Relaxed crystal structures

PdBi2 (I4/mcm), relaxed in r2SCAN:
{"group": "I4/mcm", "cell": {"a": 7.012, "c": 5.984}, "sites": [["Pd", "4a", 0, 0, 0.25], ["Bi", "8h", 0.1686, 0.6686, 0]]}

PdPbBi (I4mm), relaxed in r2SCAN:
{"group": "I4mm", "cell": {"a": 3.388, "c": 13.261}, "sites": [["Pd", "2a", 0, 0, 0], ["Bi", "2a", 0, 0, 0.3763], ["Pb", "2a", 0, 0, 0.6375]]}

PdBi2 (Fm-3m), relaxed in PBEsol:
{"group": "Fm-3m", "cell": {"a": 6.746}, "sites": [["Pd", "4a", 0, 0, 0], ["Bi", "8c", 0.25, 0.25, 0.25]]}

YPd2Sn (Fm-3m), relaxed in PBEsol:
{"group": "Fm-3m", "cell": {"a": 6.693}, "sites": [["Y", "4a", 0, 0, 0], ["Sn", "4b", 0.5, 0.5, 0.5], ["Pd", "8c", 0.25, 0.25, 0.25]]}

ScPd2Sn (Fm-3m), relaxed in PBEsol:
{"group": "Fm-3m", "cell": {"a": 6.492}, "sites": [["Sc", "4a", 0, 0, 0], ["Sn", "4b", 0.5, 0.5, 0.5], ["Pd", "8c", 0.25, 0.25, 0.25]]}

ScPd2Ge (Fm-3m), relaxed in PBEsol:
{"group": "Fm-3m", "cell": {"a": 6.304}, "sites": [["Sc", "4a", 0, 0, 0], ["Ge", "4b", 0.5, 0.5, 0.5], ["Pd", "8c", 0.25, 0.25, 0.25]]}

Sc2Pd4SnGe (P4/mmm), relaxed in PBEsol:
{"group": "P4/mmm", "cell": {"a": 4.459, "c": 6.592}, "sites": [["Ge", "1a", 0, 0, 0], ["Sn", "1d", 0.5, 0.5, 0.5], ["Sc", "1c", 0.5, 0.5, 0], ["Sc", "1b", 0, 0, 0.5], ["Pd", "4i", 0, 0.5, 0.2346]]}

YScPd4SnGe (P4/mmm), relaxed in r2SCAN:
{"group": "P4/mmm", "cell": {"a": 4.583, "c": 6.714}, "sites": [["Ge", "1a", 0, 0, 0], ["Sn", "1d", 0.5, 0.5, 0.5], ["Sc", "1c", 0.5, 0.5, 0], ["Y", "1b", 0, 0, 0.5], ["Pd", "4i", 0, 0.5, 0.2207]]}

LuScPd4SnGe (P4/mmm), relaxed in r2SCAN:
{"group": "P4/mmm", "cell": {"a": 4.561, "c": 6.635}, "sites": [["Ge", "1a", 0, 0, 0], ["Sn", "1d", 0.5, 0.5, 0.5], ["Sc", "1c", 0.5, 0.5, 0], ["Lu", "1b", 0, 0, 0.5], ["Pd", "4i", 0, 0.5, 0.2276]]}

Sc2Pd4PbGe (P4/mmm), relaxed in r2SCAN:
{"group": "P4/mmm", "cell": {"a": 4.47, "c": 6.857}, "sites": [["Ge", "1a", 0, 0, 0], ["Pb", "1d", 0.5, 0.5, 0.5], ["Sc", "1c", 0.5, 0.5, 0], ["Sc", "1b", 0, 0, 0.5], ["Pd", "4i", 0, 0.5, 0.2238]]}
